Relaxed surfaces of KLi5Nb6O12 (P63/mmc)

Miller indices refer to the conventional cell with roughly a = 2.9 Å, c = 65.1 Å. A slab's termination, or an adsorbate's site, needn't be the most stable one. Unless it was free, the lattice is the bulk crystal's, which may come from another functional.

A (0001) slab (4 K, 20 Li, 24 Nb and 48 O atoms), relaxed in r2SCAN:
96
Lattice="2.921 0 0 0 5.0594 0 0 0 80.6474" pbc="T T F"
K 0 5.048 7.908
O 1.461 0.838 9.76
O 0 3.377 9.779
Nb 0 1.692 11.024
Nb 1.461 4.211 11.039
O 1.461 0.847 12.348
O 0 3.369 12.356
Li 0 0.003 13.616
Li 1.461 2.524 13.616
O 0 1.687 14.925
O 1.461 4.217 14.925
Nb 1.461 0.844 16.239
Nb 0 3.374 16.238
O 0 1.687 17.559
O 1.461 4.217 17.559
Li 0 0.001 18.834
Li 1.461 2.531 18.834
O 1.461 0.844 20.131
O 0 3.374 20.131
Nb 0 1.687 21.447
Nb 1.461 4.217 21.447
O 1.461 0.844 22.766
O 0 3.374 22.766
Li 0 0.001 24.046
Li 1.461 2.53 24.046
O 0 1.687 25.337
O 1.461 4.217 25.337
Nb 1.461 0.844 26.655
Nb 0 3.373 26.655
O 0 1.687 27.974
O 1.461 4.217 27.974
Li 0 0 29.256
Li 1.461 2.53 29.256
O 1.461 0.843 30.545
O 0 3.373 30.545
Nb 0 1.687 31.863
Nb 1.461 4.216 31.863
O 1.461 0.843 33.182
O 0 3.373 33.182
Li 0 0 34.466
Li 1.461 2.529 34.466
O 0 1.686 35.753
O 1.461 4.216 35.753
Nb 1.461 0.843 37.071
Nb 0 3.373 37.071
O 0 1.686 38.376
O 1.461 4.216 38.376
K 0 0 40.324
K 1.461 2.529 40.324
O 0 1.686 42.271
O 1.461 4.216 42.271
Nb 1.461 0.843 43.576
Nb 0 3.373 43.576
O 0 1.686 44.895
O 1.461 4.216 44.895
Li 0 0 46.182
Li 1.461 2.529 46.182
O 1.461 0.843 47.466
O 0 3.373 47.466
Nb 0 1.687 48.785
Nb 1.461 4.216 48.785
O 1.461 0.843 50.102
O 0 3.373 50.102
Li 0 0 51.391
Li 1.461 2.53 51.391
O 0 1.687 52.673
O 1.461 4.217 52.673
Nb 1.461 0.844 53.993
Nb 0 3.373 53.993
O 0 1.687 55.31
O 1.461 4.217 55.31
Li 0 0.001 56.601
Li 1.461 2.53 56.601
O 1.461 0.844 57.881
O 0 3.374 57.881
Nb 0 1.687 59.201
Nb 1.461 4.217 59.201
O 1.461 0.844 60.517
O 0 3.374 60.517
Li 0 0.001 61.813
Li 1.461 2.53 61.813
O 0 1.687 63.089
O 1.461 4.217 63.088
Nb 1.461 0.844 64.409
Nb 0 3.374 64.409
O 0 1.688 65.722
O 1.461 4.216 65.722
Li 1.461 2.533 67.032
Li 0 5.053 67.031
O 1.461 0.84 68.292
O 0 3.377 68.299
Nb 0 1.681 69.608
Nb 1.461 4.222 69.624
O 1.461 0.848 70.868
O 0 3.368 70.888
K 1.461 2.519 72.739

A (10-10) slab (10 K, 50 Li, 60 Nb and 120 O atoms), relaxed in r2SCAN with the first 84 atoms held:
240
Lattice="2.921 0 0 0 65.0874 0 0 0 29.0517" pbc="T T F"
O 1.461 1.285 12.839
O 1.461 3.923 12.839
Nb 1.461 7.812 12.839
O 1.461 11.701 12.839
O 1.461 14.324 12.839
O 1.461 18.219 12.839
O 1.461 20.843 12.839
Nb 1.461 24.732 12.839
O 1.461 28.621 12.839
O 1.461 31.258 12.839
Nb 1.461 35.148 12.839
O 1.461 39.037 12.839
O 1.461 41.674 12.839
Nb 1.461 45.564 12.839
Nb 1.461 52.068 12.839
O 1.461 55.957 12.839
O 1.461 58.594 12.839
Nb 1.461 62.484 12.839
Nb 0 2.604 13.683
O 0 6.493 13.683
O 0 9.13 13.683
Nb 0 13.02 13.683
Nb 0 19.524 13.683
O 0 23.413 13.683
O 0 26.051 13.683
Nb 0 29.94 13.683
O 0 33.829 13.683
O 0 36.466 13.683
Nb 0 40.355 13.683
O 0 44.245 13.683
O 0 46.868 13.683
O 0 50.763 13.683
O 0 53.386 13.683
Nb 0 57.276 13.683
O 0 61.165 13.683
O 0 63.802 13.683
Li 1.461 0 14.526
Li 1.461 5.208 14.526
Li 1.461 10.415 14.526
K 1.461 16.272 14.526
Li 1.461 22.128 14.526
Li 1.461 27.336 14.526
Li 1.461 32.544 14.526
Li 1.461 37.752 14.526
Li 1.461 42.959 14.526
K 1.461 48.816 14.526
Li 1.461 54.672 14.526
Li 1.461 59.88 14.526
O 0 1.285 15.369
O 0 3.923 15.369
Nb 0 7.812 15.369
O 0 11.701 15.369
O 0 14.324 15.369
O 0 18.219 15.369
O 0 20.843 15.369
Nb 0 24.732 15.369
O 0 28.621 15.369
O 0 31.258 15.369
Nb 0 35.148 15.369
O 0 39.037 15.369
O 0 41.674 15.369
Nb 0 45.564 15.369
Nb 0 52.068 15.369
O 0 55.957 15.369
O 0 58.594 15.369
Nb 0 62.484 15.369
Nb 1.461 2.604 16.212
O 1.461 6.493 16.212
O 1.461 9.13 16.212
Nb 1.461 13.02 16.212
Nb 1.461 19.524 16.212
O 1.461 23.413 16.212
O 1.461 26.051 16.212
Nb 1.461 29.94 16.212
O 1.461 33.829 16.212
O 1.461 36.466 16.212
Nb 1.461 40.355 16.212
O 1.461 44.245 16.212
O 1.461 46.868 16.212
O 1.461 50.763 16.212
O 1.461 53.386 16.212
Nb 1.461 57.276 16.212
O 1.461 61.165 16.212
O 1.461 63.802 16.212
Nb 1.461 45.28 7.836
Nb 1.461 52.351 7.836
Nb 1.461 7.82 7.916
Nb 1.461 24.724 7.916
Nb 1.461 35.139 7.917
Nb 1.461 62.492 7.917
O 0 46.66 8.421
O 0 50.971 8.421
K 1.461 48.816 8.544
O 0 6.49 8.661
O 0 9.147 8.662
O 0 23.397 8.662
O 0 26.053 8.661
O 0 33.811 8.666
O 0 36.469 8.663
O 0 44.048 8.7
O 0 53.583 8.7
O 0 61.162 8.663
O 0 63.82 8.666
K 1.461 16.272 9.099
Li 1.461 0.059 9.637
Li 1.461 5.157 9.637
Li 1.461 27.386 9.637
Li 1.461 32.484 9.637
Li 1.461 37.799 9.638
Li 1.461 59.832 9.638
Li 1.461 10.487 9.662
Li 1.461 22.056 9.662
Li 1.461 42.836 9.665
Li 1.461 54.795 9.665
Nb 0 7.817 10.334
O 0 14.344 10.296
O 0 18.2 10.296
Nb 0 24.727 10.334
Nb 0 35.143 10.333
Nb 0 45.5 10.287
Nb 0 52.131 10.287
Nb 0 62.489 10.333
O 0 1.296 10.413
O 0 3.918 10.413
O 0 11.73 10.401
O 0 20.814 10.401
O 0 28.626 10.413
O 0 31.248 10.413
O 0 39.024 10.419
O 0 41.636 10.425
O 0 55.995 10.425
O 0 58.607 10.419
Nb 1.461 2.606 11.143
Nb 1.461 13.064 11.11
Nb 1.461 19.48 11.11
Nb 1.461 29.938 11.143
O 1.461 46.814 11.061
O 1.461 50.818 11.061
O 1.461 6.507 11.17
O 1.461 9.122 11.173
O 1.461 23.422 11.173
O 1.461 26.037 11.17
O 1.461 33.837 11.174
O 1.461 36.45 11.171
Nb 1.461 40.336 11.151
O 1.461 44.232 11.181
O 1.461 53.399 11.181
Nb 1.461 57.295 11.151
O 1.461 61.181 11.171
O 1.461 63.794 11.174
K 0 48.816 11.74
K 0 16.272 11.923
Li 0 0.038 12.011
Li 0 5.175 12.011
Li 0 10.48 12.017
Li 0 22.063 12.017
Li 0 27.369 12.011
Li 0 32.506 12.011
Li 0 37.781 12.012
Li 0 42.917 12.017
Li 0 54.714 12.017
Li 0 59.85 12.012
Li 0 5.237 17.04
Li 0 10.374 17.035
Li 0 22.17 17.035
Li 0 27.306 17.04
Li 0 32.582 17.041
Li 0 37.719 17.041
Li 0 43.024 17.035
Li 0 54.607 17.035
Li 0 59.912 17.041
Li 0 65.049 17.041
K 0 48.816 17.129
K 0 16.272 17.312
O 1.461 1.293 17.878
O 1.461 3.906 17.881
Nb 1.461 7.792 17.901
O 1.461 11.688 17.871
O 1.461 20.855 17.871
Nb 1.461 24.751 17.901
O 1.461 28.637 17.881
O 1.461 31.25 17.878
Nb 1.461 35.15 17.908
O 1.461 39.05 17.882
O 1.461 41.665 17.879
Nb 1.461 45.607 17.941
Nb 1.461 52.024 17.941
O 1.461 55.966 17.879
O 1.461 58.581 17.882
Nb 1.461 62.481 17.908
O 1.461 14.27 17.991
O 1.461 18.274 17.991
O 0 6.481 18.633
O 0 9.093 18.626
O 0 23.451 18.626
O 0 26.063 18.633
O 0 33.839 18.639
O 0 36.461 18.639
O 0 61.17 18.639
O 0 63.792 18.639
Nb 0 2.599 18.719
Nb 0 29.945 18.719
Nb 0 40.361 18.718
O 0 44.274 18.65
O 0 53.358 18.65
Nb 0 57.27 18.718
Nb 0 12.957 18.764
Nb 0 19.587 18.764
O 0 46.888 18.756
O 0 50.743 18.756
Li 1.461 5.255 19.414
Li 1.461 10.292 19.387
Li 1.461 22.251 19.387
Li 1.461 27.288 19.414
Li 1.461 32.603 19.415
Li 1.461 37.701 19.414
Li 1.461 43.031 19.39
Li 1.461 54.6 19.39
Li 1.461 59.93 19.414
Li 1.461 65.028 19.415
K 1.461 48.816 19.953
O 0 1.267 20.386
O 0 3.925 20.389
O 0 11.504 20.351
O 0 21.039 20.351
O 0 28.618 20.389
O 0 31.277 20.386
O 0 39.034 20.39
O 0 41.69 20.389
O 0 55.941 20.389
O 0 58.597 20.39
K 1.461 16.272 20.508
O 0 14.117 20.63
O 0 18.427 20.63
Nb 1.461 2.596 21.135
Nb 1.461 29.948 21.135
Nb 1.461 40.363 21.136
Nb 1.461 57.268 21.136
Nb 1.461 12.736 21.215
Nb 1.461 19.808 21.215

A (10-12) slab (10 K, 50 Li, 60 Nb and 120 O atoms), relaxed in r2SCAN with the first 134 atoms held:
240
Lattice="2.921 0 0 0 65.2838 0 0 0 31.0291" pbc="T T F"
O 1.461 41.091 12.019
O 1.461 63.283 12.052
O 0 11.012 12.218
Li 1.461 21.474 12.185
Li 0 54.115 12.185
O 0 33.204 12.251
Nb 1.461 44.969 12.32
Nb 1.461 1.877 12.354
O 0 13.628 12.421
O 0 35.834 12.456
Li 1.461 26.666 12.589
Li 0 59.307 12.589
O 1.461 5.755 12.655
O 0 17.511 12.723
Nb 0 39.711 12.757
Nb 1.461 51.453 12.824
O 1.461 8.384 12.859
O 0 20.127 12.926
Li 1.461 31.858 12.992
Li 0 64.5 12.992
O 0 43.589 13.059
O 1.461 55.331 13.126
Nb 1.461 12.262 13.161
Nb 0 24.004 13.228
O 0 46.204 13.262
O 1.461 57.961 13.33
Li 0 4.408 13.396
Li 1.461 37.05 13.396
O 0 27.882 13.529
O 0 50.088 13.564
Nb 1.461 61.838 13.631
Nb 1.461 18.746 13.665
O 0 30.511 13.734
Li 0 9.6 13.8
Li 1.461 42.242 13.8
O 0 52.703 13.767
O 1.461 0.432 13.933
O 1.461 22.624 13.966
Nb 0 34.388 14.035
O 1.461 3.061 14.137
Nb 0 56.581 14.068
O 1.461 25.253 14.171
K 0 15.439 14.254
O 0 38.266 14.336
K 1.461 48.081 14.254
Nb 1.461 6.939 14.439
O 0 60.458 14.37
Nb 1.461 29.131 14.472
O 0 40.895 14.541
O 0 63.087 14.574
O 1.461 10.816 14.74
Li 0 21.277 14.707
Li 1.461 53.919 14.707
O 1.461 33.008 14.773
Nb 0 44.773 14.842
Nb 0 1.681 14.876
O 1.461 13.432 14.943
O 1.461 35.638 14.978
Li 0 26.469 15.111
Li 1.461 59.111 15.111
O 0 5.559 15.177
O 1.461 17.315 15.245
Nb 1.461 39.515 15.279
Nb 0 51.257 15.346
O 0 8.188 15.381
O 1.461 19.931 15.448
Li 0 31.662 15.515
Li 1.461 64.304 15.515
O 1.461 43.393 15.581
O 0 55.135 15.648
Nb 0 12.066 15.683
Nb 1.461 23.808 15.75
O 1.461 46.008 15.784
Li 1.461 4.212 15.918
Li 0 36.854 15.918
O 0 57.765 15.852
O 1.461 27.686 16.051
O 1.461 49.892 16.086
Nb 0 18.55 16.187
Nb 0 61.642 16.153
Li 1.461 9.404 16.322
O 1.461 30.315 16.256
Li 0 42.046 16.322
O 1.461 52.507 16.289
O 0 0.236 16.455
O 0 22.428 16.488
Nb 1.461 34.192 16.557
Nb 1.461 56.385 16.591
O 0 2.865 16.659
O 0 25.057 16.693
K 1.461 15.243 16.776
K 0 47.885 16.776
O 1.461 38.07 16.858
O 1.461 60.262 16.892
Nb 0 6.743 16.961
Nb 0 28.935 16.994
O 1.461 40.699 17.063
O 1.461 62.891 17.096
Li 1.461 21.081 17.229
Li 0 53.723 17.229
O 0 10.62 17.262
O 0 32.812 17.296
Nb 1.461 1.485 17.398
Nb 1.461 44.577 17.364
O 0 13.236 17.465
O 0 35.442 17.5
Li 1.461 26.273 17.633
Li 0 58.915 17.633
O 1.461 5.363 17.699
O 0 17.119 17.767
Nb 0 39.319 17.801
O 1.461 7.992 17.904
Nb 1.461 51.061 17.868
O 0 19.735 17.971
Li 1.461 31.466 18.037
Li 0 64.107 18.037
O 0 43.197 18.103
Nb 1.461 11.87 18.205
O 1.461 54.939 18.17
Nb 0 23.612 18.272
O 0 45.812 18.306
Li 0 4.016 18.44
Li 1.461 36.658 18.44
O 1.461 57.569 18.374
O 0 27.49 18.573
O 0 49.695 18.608
Nb 1.461 18.354 18.709
Nb 1.461 61.446 18.676
Li 0 9.208 18.844
O 0 30.119 18.778
Li 1.461 41.85 18.844
O 0 52.311 18.811
O 1.461 0.04 18.977
O 1.461 22.232 19.01
K 1.461 48.53 7.738
Nb 1.461 52.036 7.852
Nb 0 24.408 8.317
O 0 50.608 8.362
Nb 1.461 62.222 8.717
O 0 53.222 8.784
O 1.461 23.035 8.952
Nb 0 34.772 9.12
O 1.461 25.67 9.166
O 0 60.842 9.362
Nb 1.461 7.299 9.515
O 0 63.49 9.562
Li 0 21.57 9.841
O 1.461 33.39 9.76
Nb 0 45.103 9.835
Li 1.461 54.394 9.855
O 1.461 36.036 9.967
O 0 5.928 10.164
Li 0 26.916 10.24
Li 1.461 59.432 10.232
O 0 8.559 10.344
O 1.461 17.83 10.302
Nb 0 51.689 10.288
O 1.461 20.347 10.523
O 1.461 43.772 10.512
Li 0 31.977 10.631
Li 1.461 64.752 10.641
Nb 1.461 24.211 10.726
O 1.461 46.344 10.657
O 0 55.546 10.714
O 0 58.155 10.916
Li 1.461 4.522 11.041
O 1.461 50.355 10.984
Nb 0 18.944 11.098
O 1.461 28.078 11.111
Li 0 37.302 11.052
Nb 0 62.04 11.124
K 1.461 15.485 11.166
O 1.461 30.692 11.313
O 1.461 52.904 11.257
Li 1.461 9.892 11.437
Li 0 42.346 11.412
K 0 48.31 11.386
O 0 0.628 11.518
O 0 22.85 11.456
Nb 1.461 34.584 11.526
Nb 1.461 56.788 11.544
O 0 3.24 11.721
O 0 25.445 11.668
Nb 0 7.134 11.929
Nb 0 29.328 11.943
O 1.461 38.451 11.936
O 1.461 60.672 11.862
O 1.461 24.872 19.093
Nb 0 33.995 19.086
Nb 0 56.189 19.1
O 1.461 2.651 19.167
O 0 60.083 19.308
O 0 37.878 19.361
Nb 1.461 6.535 19.485
Nb 1.461 28.739 19.503
O 0 62.695 19.511
K 0 15.014 19.643
Li 0 20.977 19.617
O 0 40.474 19.573
Li 1.461 53.431 19.592
O 1.461 32.632 19.717
O 1.461 10.419 19.772
Nb 0 1.283 19.905
O 1.461 35.245 19.918
Nb 0 44.379 19.931
K 1.461 47.838 19.863
O 1.461 12.969 20.045
Li 0 26.021 19.978
Li 1.461 58.801 19.988
O 0 5.168 20.114
O 0 7.777 20.315
Nb 1.461 39.113 20.303
O 1.461 16.98 20.372
Li 0 31.346 20.399
Li 1.461 63.855 20.388
O 1.461 19.552 20.517
O 1.461 42.976 20.506
Nb 0 11.634 20.741
O 1.461 45.493 20.727
O 0 54.765 20.685
Li 1.461 3.891 20.797
Li 0 36.407 20.789
O 0 57.395 20.865
O 1.461 27.287 21.062
Li 1.461 8.929 21.175
Nb 0 18.22 21.194
Li 0 41.753 21.188
O 1.461 29.933 21.27
Nb 1.461 56.024 21.514
O 0 65.117 21.467
O 0 2.481 21.667
Nb 0 28.551 21.91
O 1.461 37.653 21.863
O 1.461 40.289 22.077
O 0 10.101 22.245
Nb 1.461 1.101 22.312
O 0 12.715 22.667
Nb 0 38.916 22.712
Nb 1.461 11.288 23.177
K 1.461 14.793 23.291

A (10-12) slab (10 K, 50 Li, 60 Nb and 120 O atoms), relaxed in r2SCAN with the first 134 atoms held:
240
Lattice="2.921 0 0 0 65.2838 0 0 0 31.0291" pbc="T T F"
O 1.461 41.091 12.019
O 1.461 63.283 12.052
O 0 11.012 12.218
Li 1.461 21.474 12.185
Li 0 54.115 12.185
O 0 33.204 12.251
Nb 1.461 44.969 12.32
Nb 1.461 1.877 12.354
O 0 13.628 12.421
O 0 35.834 12.456
Li 1.461 26.666 12.589
Li 0 59.307 12.589
O 1.461 5.755 12.655
O 0 17.511 12.723
Nb 0 39.711 12.757
Nb 1.461 51.453 12.824
O 1.461 8.384 12.859
O 0 20.127 12.926
Li 1.461 31.858 12.992
Li 0 64.5 12.992
O 0 43.589 13.059
O 1.461 55.331 13.126
Nb 1.461 12.262 13.161
Nb 0 24.004 13.228
O 0 46.204 13.262
O 1.461 57.961 13.33
Li 0 4.408 13.396
Li 1.461 37.05 13.396
O 0 27.882 13.529
O 0 50.088 13.564
Nb 1.461 61.838 13.631
Nb 1.461 18.746 13.665
O 0 30.511 13.734
Li 0 9.6 13.8
Li 1.461 42.242 13.8
O 0 52.703 13.767
O 1.461 0.432 13.933
O 1.461 22.624 13.966
Nb 0 34.388 14.035
O 1.461 3.061 14.137
Nb 0 56.581 14.068
O 1.461 25.253 14.171
K 0 15.439 14.254
O 0 38.266 14.336
K 1.461 48.081 14.254
Nb 1.461 6.939 14.439
O 0 60.458 14.37
Nb 1.461 29.131 14.472
O 0 40.895 14.541
O 0 63.087 14.574
O 1.461 10.816 14.74
Li 0 21.277 14.707
Li 1.461 53.919 14.707
O 1.461 33.008 14.773
Nb 0 44.773 14.842
Nb 0 1.681 14.876
O 1.461 13.432 14.943
O 1.461 35.638 14.978
Li 0 26.469 15.111
Li 1.461 59.111 15.111
O 0 5.559 15.177
O 1.461 17.315 15.245
Nb 1.461 39.515 15.279
Nb 0 51.257 15.346
O 0 8.188 15.381
O 1.461 19.931 15.448
Li 0 31.662 15.515
Li 1.461 64.304 15.515
O 1.461 43.393 15.581
O 0 55.135 15.648
Nb 0 12.066 15.683
Nb 1.461 23.808 15.75
O 1.461 46.008 15.784
Li 1.461 4.212 15.918
Li 0 36.854 15.918
O 0 57.765 15.852
O 1.461 27.686 16.051
O 1.461 49.892 16.086
Nb 0 18.55 16.187
Nb 0 61.642 16.153
Li 1.461 9.404 16.322
O 1.461 30.315 16.256
Li 0 42.046 16.322
O 1.461 52.507 16.289
O 0 0.236 16.455
O 0 22.428 16.488
Nb 1.461 34.192 16.557
Nb 1.461 56.385 16.591
O 0 2.865 16.659
O 0 25.057 16.693
K 1.461 15.243 16.776
K 0 47.885 16.776
O 1.461 38.07 16.858
O 1.461 60.262 16.892
Nb 0 6.743 16.961
Nb 0 28.935 16.994
O 1.461 40.699 17.063
O 1.461 62.891 17.096
Li 1.461 21.081 17.229
Li 0 53.723 17.229
O 0 10.62 17.262
O 0 32.812 17.296
Nb 1.461 1.485 17.398
Nb 1.461 44.577 17.364
O 0 13.236 17.465
O 0 35.442 17.5
Li 1.461 26.273 17.633
Li 0 58.915 17.633
O 1.461 5.363 17.699
O 0 17.119 17.767
Nb 0 39.319 17.801
O 1.461 7.992 17.904
Nb 1.461 51.061 17.868
O 0 19.735 17.971
Li 1.461 31.466 18.037
Li 0 64.107 18.037
O 0 43.197 18.103
Nb 1.461 11.87 18.205
O 1.461 54.939 18.17
Nb 0 23.612 18.272
O 0 45.812 18.306
Li 0 4.016 18.44
Li 1.461 36.658 18.44
O 1.461 57.569 18.374
O 0 27.49 18.573
O 0 49.695 18.608
Nb 1.461 18.354 18.709
Nb 1.461 61.446 18.676
Li 0 9.208 18.844
O 0 30.119 18.778
Li 1.461 41.85 18.844
O 0 52.311 18.811
O 1.461 0.04 18.977
O 1.461 22.232 19.01
K 1.461 48.533 7.864
Nb 1.461 52.044 7.851
Nb 0 24.409 8.316
O 0 50.61 8.356
Nb 1.461 62.222 8.716
O 0 53.229 8.788
O 1.461 23.036 8.95
Nb 0 34.772 9.118
O 1.461 25.671 9.165
O 0 60.842 9.36
Nb 1.461 7.299 9.515
O 0 63.49 9.561
Li 0 21.564 9.843
O 1.461 33.39 9.758
Nb 0 45.088 9.838
Li 1.461 54.395 9.853
O 1.461 36.036 9.965
O 0 5.927 10.164
Li 0 26.917 10.24
Li 1.461 59.431 10.232
O 0 8.56 10.344
O 1.461 17.828 10.301
Nb 0 51.688 10.287
O 1.461 20.349 10.523
O 1.461 43.753 10.528
Li 0 31.977 10.631
O 1.461 46.357 10.645
Li 1.461 64.753 10.642
Nb 1.461 24.211 10.726
O 0 55.547 10.715
O 0 58.156 10.916
Li 1.461 4.523 11.04
O 1.461 50.347 10.98
Nb 0 18.942 11.101
O 1.461 28.079 11.111
Li 0 37.305 11.053
Nb 0 62.04 11.124
K 1.461 15.485 11.162
O 1.461 30.692 11.313
O 1.461 52.903 11.258
Li 1.461 9.893 11.437
Li 0 42.348 11.409
K 0 48.305 11.427
O 0 0.628 11.518
O 0 22.851 11.456
Nb 1.461 34.584 11.526
Nb 1.461 56.788 11.544
O 0 3.24 11.722
O 0 25.446 11.668
Nb 0 7.134 11.929
Nb 0 29.328 11.943
O 1.461 38.45 11.936
O 1.461 60.672 11.862
O 1.461 24.873 19.093
Nb 0 33.995 19.086
Nb 0 56.189 19.1
O 1.461 2.652 19.167
O 0 60.084 19.308
O 0 37.878 19.362
Nb 1.461 6.535 19.485
Nb 1.461 28.739 19.503
O 0 62.696 19.512
K 0 15.018 19.602
Li 0 20.976 19.62
O 0 40.473 19.573
Li 1.461 53.431 19.593
O 1.461 32.632 19.717
O 1.461 10.42 19.771
Nb 0 1.284 19.905
O 1.461 35.245 19.918
Nb 0 44.381 19.928
K 1.461 47.838 19.868
O 1.461 12.976 20.049
Li 0 26.019 19.976
Li 1.461 58.8 19.989
O 0 5.167 20.113
O 0 7.777 20.314
Nb 1.461 39.112 20.303
O 1.461 16.966 20.384
Li 0 31.347 20.398
Li 1.461 63.854 20.387
O 1.461 19.57 20.501
O 1.461 42.975 20.506
Nb 0 11.635 20.742
O 1.461 45.496 20.729
O 0 54.764 20.685
Li 1.461 3.893 20.798
Li 0 36.406 20.789
O 0 57.396 20.865
O 1.461 27.288 21.064
Li 1.461 8.928 21.176
Nb 0 18.235 21.191
Li 0 41.759 21.186
O 1.461 29.933 21.271
Nb 1.461 56.024 21.515
O 0 65.117 21.468
O 0 2.481 21.669
Nb 0 28.551 21.911
O 1.461 37.652 21.864
O 1.461 40.287 22.079
O 0 10.095 22.241
Nb 1.461 1.101 22.313
O 0 12.713 22.673
Nb 0 38.914 22.713
Nb 1.461 11.279 23.178
K 1.461 14.791 23.165
